Relaxed structures: P63mc CdS(10-10) on R-3m RbYS2(0001)

1 cell of CdS(10-10) on 2 of RbYS2(0001), with [1-210] along [11-20]; the film is strained by +3.7% and −2.5% in the plane and −0.5% along its normal. The learned potential PET-MAD placed the film on the substrate, for up to three pairs of terminations. DFT then relaxed up to 6 Å on each side of the interface, with the rest of the substrate held and the rest of the film rigid, and the same atoms of each slab alone.

The interface (12 Cd, 6 Rb, 24 S and 6 Y atoms), relaxed in r2SCAN+rVV10:
48
Lattice="-2.0237 3.5052 0 -6.0712 -3.5052 0 0 0 57.6" pbc="T T F"
Rb -4.074 -0.015 6.536
S -6.068 -1.164 8.609
S -2.036 -1.173 8.584
Y -2.012 1.175 10.042
Y -4.071 -2.348 10.085
S -4.036 0.01 11.549
S -0.017 -0.007 11.548
Rb -6.071 -1.168 13.857
Rb -2.024 -1.168 13.857
S -4.047 -2.337 16.189
S -2.024 1.168 16.189
Y -4.047 0 17.666
Y 0 0 17.666
S -6.071 -1.168 19.142
S -2.024 -1.168 19.142
Rb -4.047 -2.337 21.474
Rb -2.024 1.168 21.474
S -8.082 0.006 23.795
S -4.055 -0.006 23.794
Y -6.085 -1.178 25.302
Y -4.03 2.345 25.267
S -6.063 1.171 26.746
S -2.025 1.166 26.732
Rb -4.024 0.009 28.835
S -5.307 1.596 31.707
Cd -7.326 0.429 32.38
Cd -3.628 0.229 33.006
S -1.373 1.529 33.044
S -4.463 -0.262 35.379
Cd -6.682 -1.538 35.478
Cd -4.684 1.946 36.623
S -2.47 3.231 36.633
Cd -7.72 0.192 38.995
S -5.505 1.479 38.986
Cd -3.672 0.193 40.2
S -1.458 1.479 40.209
Cd -6.708 -1.56 42.572
S -4.493 -0.273 42.563
Cd -4.684 1.946 43.777
S -2.47 3.231 43.786
Cd -7.72 0.192 46.148
S -5.505 1.479 46.139
Cd -3.632 0.223 47.286
S -1.418 1.495 47.387
S -4.414 -0.222 49.69
Cd -6.678 -1.538 49.813
Cd -4.266 2.198 50.317
S -2.282 3.337 51.065

The strained slab of P63mc CdS(10-10) alone (12 Cd and 12 S atoms), relaxed in r2SCAN+rVV10:
24
Lattice="-2.0237 3.5052 0 -6.0712 -3.5052 0 0 0 33.6" pbc="T T F"
S -5.35 1.569 7.122
Cd -7.328 0.426 7.878
Cd -3.668 0.204 8.368
S -1.402 1.511 8.501
S -4.476 -0.277 10.799
Cd -6.688 -1.55 10.904
Cd -4.71 1.924 12.036
S -2.496 3.209 12.046
Cd -7.746 0.17 14.408
S -5.531 1.457 14.399
Cd -3.698 0.171 15.613
S -1.484 1.457 15.623
Cd -6.734 -1.583 17.985
S -4.519 -0.295 17.976
Cd -4.71 1.924 19.19
S -2.496 3.209 19.2
Cd -7.746 0.17 21.562
S -5.531 1.457 21.553
Cd -3.658 0.201 22.699
S -1.444 1.473 22.8
S -4.44 -0.245 25.104
Cd -6.704 -1.56 25.226
Cd -4.292 2.176 25.73
S -2.308 3.315 26.478
